Relaxed crystal structures

Na5P3O10·6H2O (P-1), relaxed in r2SCAN+rVV10:
{"group": "P-1", "cell": {"a": 7.454, "b": 9.651, "c": 10.207, "alpha": 90.9, "beta": 94.19, "gamma": 92.61}, "sites": [["Na", "2i", 0.0519, 0.0885, 0.3636], ["Na", "2i", 0.0892, 0.4345, 0.3794], ["Na", "2i", 0.2301, 0.7403, 0.8424], ["Na", "2i", 0.4152, 0.4405, 0.6404], ["Na", "2i", 0.4261, 0.0484, 0.6479], ["H", "2i", 0.0624, 0.4896, 0.8836], ["H", "2i", 0.0904, 0.9889, 0.9036], ["H", "2i", 0.0856, 0.1023, 0.0867], ["H", "2i", 0.0952, 0.4176, 0.0895], ["H", "2i", 0.1694, 0.7454, 0.1231], ["H", "2i", 0.3389, 0.2695, 0.2491], ["H", "2i", 0.3764, 0.7353, 0.1251], ["H", "2i", 0.3916, 0.9941, 0.8993], ["H", "2i", 0.3874, 0.2217, 0.3899], ["H", "2i", 0.3847, 0.5073, 0.8914], ["H", "2i", 0.4397, 0.0923, 0.0996], ["H", "2i", 0.4313, 0.4147, 0.0975], ["P", "2i", 0.047, 0.232, 0.6466], ["P", "2i", 0.2601, 0.2463, 0.891], ["P", "2i", 0.2832, 0.7371, 0.5058], ["O", "2i", 0.0161, 0.9142, 0.859], ["O", "2i", 0.0087, 0.4369, 0.1543], ["O", "2i", 0.0653, 0.2277, 0.8045], ["O", "2i", 0.1054, 0.3733, 0.6033], ["O", "2i", 0.1321, 0.1083, 0.5907], ["O", "2i", 0.1581, 0.7443, 0.6158], ["O", "2i", 0.1663, 0.7939, 0.3728], ["O", "2i", 0.2495, 0.382, 0.9681], ["O", "2i", 0.26, 0.12, 0.9793], ["O", "2i", 0.2655, 0.7274, 0.0678], ["O", "2i", 0.2851, 0.2522, 0.3306], ["O", "2i", 0.3324, 0.592, 0.4693], ["O", "2i", 0.4021, 0.2487, 0.7931], ["O", "2i", 0.443, 0.8414, 0.52], ["O", "2i", 0.4521, 0.9285, 0.8453], ["O", "2i", 0.4601, 0.572, 0.8429]]}

Na3BiO(OH)4·2H2O (P-1), relaxed in r2SCAN+rVV10:
{"group": "P-1", "cell": {"a": 6.748, "b": 7.412, "c": 8.024, "alpha": 90.73, "beta": 92.54, "gamma": 115.79}, "sites": [["Na", "2i", 0.0501, 0.3757, 0.3705], ["Na", "2i", 0.2069, 0.1154, 0.633], ["Na", "2i", 0.3075, 0.8616, 0.3584], ["Bi", "2i", 0.4644, 0.6109, 0.6796], ["O", "2i", 0.0886, 0.3772, 0.6565], ["O", "2i", 0.1297, 0.3889, 0.084], ["O", "2i", 0.1808, 0.1206, 0.3502], ["O", "2i", 0.255, 0.799, 0.0655], ["O", "2i", 0.257, 0.1195, 0.924], ["O", "2i", 0.3305, 0.8581, 0.6597], ["O", "2i", 0.431, 0.6226, 0.4217], ["H", "2i", -0.027, 0.3236, 0.0358], ["H", "2i", 0.0492, 0.352, 0.7712], ["H", "2i", 0.2482, 0.004, 0.9931], ["H", "2i", 0.1273, 0.0873, 0.2351], ["H", "2i", 0.1825, 0.5354, 0.0751], ["H", "2i", 0.2218, 0.2126, 0.9894], ["H", "2i", 0.3224, 0.8821, 0.7776], ["H", "2i", 0.404, 0.8161, 0.0514]]}

Na2H4TeO6 (C2/c), relaxed in r2SCAN+rVV10:
{"group": "C2/c", "cell": {"a": 5.781, "b": 10.113, "c": 8.969, "beta": 94.61}, "sites": [["Na", "4e", 0, 0.1374, 0.25], ["Na", "4e", 0, 0.7987, 0.25], ["H", "8f", 0.0555, 0.3474, 0.0263], ["H", "8f", 0.2399, 0.0525, 0.5239], ["Te", "4e", 0, 0.4781, 0.25], ["O", "8f", 0.1202, 0.3321, 0.1308], ["O", "8f", 0.1263, 0.3954, 0.6275], ["O", "8f", 0.202, 0.0345, 0.6286]]}

Na2Pt(OH)6 (P-3), relaxed in r2SCAN+rVV10:
{"group": "P-3", "cell": {"a": 5.758, "c": 4.545}, "sites": [["Na", "2d", "1/3", "2/3", -0.056], ["Pt", "1a", 0, 0, 0], ["O", "6g", 0.0216, 0.3025, 0.247], ["H", "6g", 0.1479, 0.3325, 0.4057]]}

Na2Pt(OH)6 (R-3), relaxed in r2SCAN+rVV10:
{"group": "R-3", "cell": {"a": 5.724, "c": 13.864}, "sites": [["Na", "6c", 0, 0, 0.3112], ["Pt", "3a", 0, 0, 0], ["O", "18f", 0.0438, 0.3087, 0.0829], ["H", "18f", 0.1538, 0.3073, 0.136]]}

Na2Zr(OH)6 (P-3), relaxed in r2SCAN+rVV10:
{"group": "P-3", "cell": {"a": 5.896, "c": 4.684}, "sites": [["Na", "2d", "1/3", "2/3", 0.0389], ["Zr", "1a", 0, 0, 0], ["O", "6g", 0.009, 0.3026, 0.752], ["H", "6g", 0.1111, 0.3522, 0.5773]]}

Na2Zr(OH)6 (R-3), relaxed in r2SCAN+rVV10:
{"group": "R-3", "cell": {"a": 5.929, "c": 14.057}, "sites": [["Na", "6c", 0, 0, 0.3319], ["Zr", "3a", 0, 0, 0], ["O", "18f", 0.0039, 0.2982, 0.0823], ["H", "18f", 0.0242, 0.3004, 0.1504]]}

Na2Zr(OH)6 (R3), relaxed in r2SCAN+rVV10:
{"group": "R3", "cell": {"a": 5.92, "c": 13.762}, "sites": [["Na", "3a", 0, 0, 0.325], ["Na", "3a", 0, 0, 0.6657], ["Zr", "3a", 0, 0, 0.0038], ["O", "9b", -0.0033, 0.2969, 0.0846], ["O", "9b", -0.0204, 0.6985, 0.9162], ["H", "9b", 0.0557, 0.381, 0.147], ["H", "9b", 0.0556, 0.7477, 0.8519]]}

Na2Ge(OH)6 (R-3), relaxed in r2SCAN+rVV10:
{"group": "R-3", "cell": {"a": 5.701, "c": 13.258}, "sites": [["Na", "6c", 0, 0, 0.3053], ["Ge", "3a", 0, 0, 0], ["O", "18f", 0.0353, 0.4221, 0.7474], ["H", "18f", 0.022, 0.5333, 0.8001]]}

Na2Ge(OH)6 (P-3), relaxed in r2SCAN+rVV10:
{"group": "P-3", "cell": {"a": 5.701, "c": 4.588}, "sites": [["Na", "2d", "1/3", "2/3", -0.0646], ["Ge", "1a", 0, 0, 0], ["O", "6g", 0.0256, 0.2896, 0.2312], ["H", "6g", 0.1528, 0.3241, 0.3883]]}

Na2Ge(OH)6 (P-3), relaxed in r2SCAN:
{"group": "P-3", "cell": {"a": 5.746, "c": 4.651}, "sites": [["Na", "2d", "1/3", "2/3", -0.0627], ["Ge", "1a", 0, 0, 0], ["O", "6g", 0.0235, 0.2865, 0.2283], ["H", "6g", 0.1488, 0.3204, 0.3836]]}
